Relaxed structures: Fm-3m Xe(100) on P4/mmm K2PdCl4(001)

5 cells of Xe(100) on 2 of K2PdCl4(001), with [031] along [110]; the film is strained by +2.4% and +2.4% in the plane and −2.9% along its normal. The learned potential PET-MAD placed the film on the substrate, for up to three pairs of terminations. DFT then relaxed up to 6 Å on each side of the interface, with the rest of the substrate held and the rest of the film rigid, and the same atoms of each slab alone.

The interface (Cl40K20Pd10Xe30), relaxed in r2SCAN+rVV10:
100
Lattice="7.0043 7.0043 0 -7.0043 7.0043 0 0 0 50.4" pbc="T T F"
K 0.012 3.504 6.624
K 0.012 10.508 6.624
Cl -5.363 5.364 8.335
Cl -1.645 5.363 8.322
Cl 1.641 5.364 8.335
Cl 5.36 5.363 8.322
Cl -5.365 8.639 8.328
Cl -1.647 8.635 8.307
Cl 1.639 8.639 8.328
Cl 5.358 8.635 8.307
Pd -0.002 7.001 8.364
Pd 7.002 7.001 8.364
K -3.5 7.006 10.288
K 3.504 7.006 10.288
K -0.003 3.503 10.395
K -0.003 10.508 10.395
Pd 0 0 12.361
Cl -1.637 1.637 12.361
Cl 1.637 1.637 12.361
Cl -5.367 5.367 12.361
Cl -1.637 5.367 12.361
Cl 1.637 5.367 12.361
Cl 5.367 5.367 12.361
Pd 0 7.004 12.361
Cl -1.637 8.641 12.361
Cl 1.637 8.641 12.361
K 0 3.502 14.366
K -3.502 7.004 14.366
K 3.502 7.004 14.366
K 0 10.506 14.366
Pd 0 0 16.372
Cl -1.637 1.637 16.372
Cl 1.637 1.637 16.372
Cl -5.367 5.367 16.372
Cl -1.637 5.367 16.372
Cl 1.637 5.367 16.372
Cl 5.367 5.367 16.372
Pd 0 7.004 16.372
Cl -1.637 8.641 16.372
Cl 1.637 8.641 16.372
K 0 3.502 18.377
K -3.502 7.004 18.377
K 3.502 7.004 18.377
K 0 10.506 18.377
Pd 0 0 20.383
Cl -1.637 1.637 20.383
Cl 1.637 1.637 20.383
Cl -5.367 5.367 20.383
Cl -1.637 5.367 20.383
Cl 1.637 5.367 20.383
Cl 5.367 5.367 20.383
Pd 0 7.004 20.383
Cl -1.637 8.641 20.383
Cl 1.637 8.641 20.383
K -3.497 7.002 22.354
K 3.496 7.005 22.355
K 0.001 3.512 22.46
K 0.004 10.497 22.458
Cl -1.624 1.643 24.405
Cl 1.63 1.645 24.398
Cl -1.629 5.36 24.436
Cl 1.63 5.36 24.436
Pd -7.001 7.001 24.379
Pd 0.001 7.004 24.418
Cl -1.628 8.648 24.431
Cl 1.63 8.648 24.442
Cl -1.626 12.36 24.402
Cl 1.63 12.359 24.409
K -3.524 7.011 26.066
K 3.528 7 26.07
Xe -0.178 10.541 27.982
Xe -6.182 7.718 28.432
Xe 2.61 4.532 28.494
Xe 4.013 9.591 28.5
Xe -1.151 6.385 28.629
Xe 5.381 6.297 31.539
Xe -4.42 5.055 31.557
Xe 1.347 7.838 31.59
Xe -2.894 9.109 31.571
Xe -0.145 3.52 31.658
Xe 2.66 4.96 34.606
Xe -1.542 6.361 34.606
Xe -5.745 7.762 34.606
Xe 4.061 9.163 34.606
Xe -0.142 10.564 34.606
Xe -0.142 3.559 37.576
Xe -4.344 4.96 37.576
Xe 5.462 6.361 37.576
Xe 1.259 7.762 37.576
Xe -2.943 9.163 37.576
Xe 2.665 4.938 40.595
Xe -1.537 6.339 40.595
Xe -5.74 7.74 40.595
Xe 4.066 9.14 40.595
Xe -0.137 10.541 40.595
Xe -0.16 3.564 43.701
Xe -4.362 4.965 43.701
Xe 5.444 6.366 43.701
Xe 1.241 7.767 43.701
Xe -2.961 9.168 43.701

The strained slab of Fm-3m Xe(100) alone (Xe30), relaxed in r2SCAN+rVV10:
30
Lattice="7.0043 7.0043 0 -7.0043 7.0043 0 0 0 28.8" pbc="T T F"
Xe 2.658 4.95 6.794
Xe -1.547 6.362 6.791
Xe -5.75 7.768 6.782
Xe 4.057 9.153 6.772
Xe -0.158 10.568 6.791
Xe -0.151 3.572 9.886
Xe -4.35 4.956 9.897
Xe 5.453 6.351 9.891
Xe 1.258 7.762 9.893
Xe -2.957 9.142 9.891
Xe 2.664 4.96 12.932
Xe -1.538 6.361 12.932
Xe -5.741 7.761 12.932
Xe 4.065 9.162 12.932
Xe -0.138 10.563 12.932
Xe -0.138 3.559 15.903
Xe -4.34 4.96 15.903
Xe 5.466 6.361 15.903
Xe 1.263 7.761 15.903
Xe -2.939 9.162 15.903
Xe 2.669 4.938 18.922
Xe -1.534 6.338 18.922
Xe -5.736 7.739 18.922
Xe 4.07 9.14 18.922
Xe -0.133 10.541 18.922
Xe -0.156 3.564 22.028
Xe -4.358 4.965 22.028
Xe 5.448 6.365 22.028
Xe 1.245 7.766 22.028
Xe -2.957 9.167 22.028
